Relaxed structures from a DFT study of Si on N's site next to interstitial H in Si3N4 (P63/m); on the N site with 3 Si at a mean 1.74 Å

They can include metastable forms, forms that only their symmetry keeps from distorting, and reference structures, such as a clean host or a free molecule. Many lattices were held, and may come from another functional. Learned potentials proposed many of the starting structures, and made any amorphous part.

A supercell with the defect (1 H, 95 N and 73 Si atoms, charge +1, net moment 1 μB), relaxed in HSE06:
169
Lattice="0 -13.173 0 11.4082 -6.5865 0 -3.8027 6.5865 11.6245" pbc="T T T"
Si 11.155 -17.045 0.727
N 8.613 -15.344 0.723
Si 5.39 -14.705 0.719
Si 10.006 -14.316 0.724
N 5.162 -12.987 0.713
N 1.336 -11.179 0.728
N 9.036 -10.955 0.723
Si 7.235 -10.609 0.717
Si 9.169 -8.986 0.726
N 7.488 -8.921 0.722
N 4.799 -8.772 0.728
N -0.016 -8.748 0.727
Si 1.588 -8.118 0.733
Si 6.204 -7.761 0.726
Si 9.661 -6.678 0.729
H 11.13 -6.604 0.729
N 1.437 -6.395 0.738
N 5.185 -4.626 0.728
Si 3.602 -3.913 0.733
N 1.039 -2.206 0.728
N 3.801 -2.2 0.729
Si 2.428 -1.151 0.728
N 10.364 -17.474 2.228
Si 7.813 -15.841 2.18
N 6.228 -15.142 2.171
N 2.377 -13.373 2.18
N 9.947 -13.348 2.162
Si 5.116 -12.063 2.177
Si 2.174 -11.643 2.181
Si 9.849 -11.632 2.215
N 6.567 -11.104 2.194
N 3.775 -10.983 2.173
Si 3.995 -9.27 2.183
N 10.031 -8.729 2.227
N 2.416 -8.566 2.188
N 6.235 -6.805 2.168
Si 1.419 -5.456 2.184
Si 6.015 -5.076 2.182
N 0.035 -4.42 2.175
N 2.795 -4.412 2.183
N 7.594 -4.386 2.213
Si 0.279 -2.718 2.205
Si 8.993 -5.38 2.367
N 8.617 -15.334 3.631
Si 5.39 -14.71 3.627
Si 10.01 -14.306 3.634
N 5.169 -12.993 3.624
N 1.359 -11.191 3.645
N 8.981 -11.198 3.635
Si 7.385 -10.519 3.626
N 4.823 -8.768 3.623
N 7.601 -8.802 3.603
Si 1.595 -8.1 3.643
Si 6.227 -7.749 3.63
N 1.427 -6.379 3.637
N 5.176 -4.631 3.631
Si 3.596 -3.917 3.638
N 1.03 -2.17 3.647
N 3.8 -2.203 3.63
Si 2.433 -1.146 3.64
Si -0.209 -10.451 3.669
N -0.004 -8.738 3.652
Si 9.19 -8.124 3.659
N 9.034 -6.396 3.764
Si 5.172 -12.023 5.053
Si 2.205 -11.647 5.092
N 3.8 -10.976 5.074
N 6.581 -11.004 5.069
Si 4.015 -9.261 5.083
N 2.431 -8.559 5.088
N -1.418 -6.779 5.087
N 6.199 -6.795 5.077
Si 1.384 -5.43 5.085
Si -1.589 -5.058 5.095
Si 6.021 -5.069 5.083
N 0.003 -4.39 5.078
N 2.784 -4.41 5.086
N 7.614 -4.393 5.108
Si 0.213 -2.675 5.099
Si 7.82 -2.675 5.086
N -1.375 -1.984 5.105
N 6.229 -1.986 5.072
N 2.39 -0.201 5.091
N -1.02 2.204 5.117
Si 9.002 -5.425 5.175
N 8.625 -15.34 6.536
N 5.219 -12.977 6.485
N 1.376 -11.201 6.549
N 8.978 -11.193 6.536
Si 7.395 -10.487 6.517
N 4.825 -8.759 6.532
N 7.609 -8.773 6.521
Si 1.594 -8.106 6.538
Si -1.38 -7.734 6.539
Si 6.226 -7.737 6.534
N 1.407 -6.382 6.53
N 5.178 -4.614 6.53
Si 3.591 -3.913 6.536
N 1.022 -2.176 6.548
N 3.801 -2.197 6.543
Si 5.395 -1.528 6.52
Si 2.422 -1.154 6.542
Si -0.205 -10.486 6.563
N 0.002 -8.771 6.552
Si 9.203 -8.107 6.557
N 9.028 -6.383 6.601
Si 5.196 -12.014 7.908
N 3.811 -10.979 7.973
N 6.582 -10.971 7.962
Si 4.017 -9.261 7.983
N 2.43 -8.562 7.987
N -1.414 -6.783 7.991
N 6.189 -6.78 7.984
Si 1.367 -5.439 7.979
Si -1.599 -5.059 7.991
Si 6.018 -5.058 7.976
N -0.004 -4.391 7.989
N 2.779 -4.426 7.985
N 7.611 -4.388 8.011
Si 0.213 -2.678 7.998
Si 7.819 -2.672 7.983
N -1.372 -1.978 8.005
N 6.228 -1.988 7.972
N 2.397 -0.211 8
Si -2.413 1.162 8.031
Si 2.217 1.516 7.995
N -1.017 2.186 8.011
N 5.231 0.189 9.318
Si 7.395 -10.45 9.411
N 4.815 -8.748 9.438
N 7.601 -8.738 9.426
Si 1.589 -8.12 9.435
Si -1.369 -7.73 9.441
Si 6.207 -7.719 9.439
N 1.366 -6.403 9.42
N -2.445 -4.603 9.436
N 5.178 -4.614 9.434
Si 3.58 -3.937 9.431
Si -2.207 -1.514 9.448
Si 5.386 -1.539 9.418
Si 2.424 -1.165 9.447
N 1.376 1.956 9.45
N -2.773 4.419 9.434
N -0.001 -8.786 9.454
N 1.02 -2.184 9.457
N 3.797 -2.219 9.464
N -2.373 0.206 9.469
Si -0.203 2.674 9.456
Si 5.19 -11.967 10.714
N 6.228 -2.143 10.849
N 3.792 -10.972 10.866
N 6.561 -10.888 10.851
Si 4.01 -9.254 10.889
N 2.426 -8.553 10.892
N -1.426 -6.785 10.901
N 6.144 -6.761 10.91
Si 1.313 -5.477 10.872
Si -1.63 -5.056 10.899
Si 6.046 -5.044 10.856
N 2.764 -4.519 10.864
N -0.028 -4.397 10.895
N 7.641 -4.42 10.909
Si 0.193 -2.684 10.897
N -1.387 -1.981 10.902
N 2.432 -0.219 10.909
Si -2.383 1.132 10.918
Si 2.213 1.51 10.898
N -1.007 2.176 10.91
Si -3.524 3.869 10.876
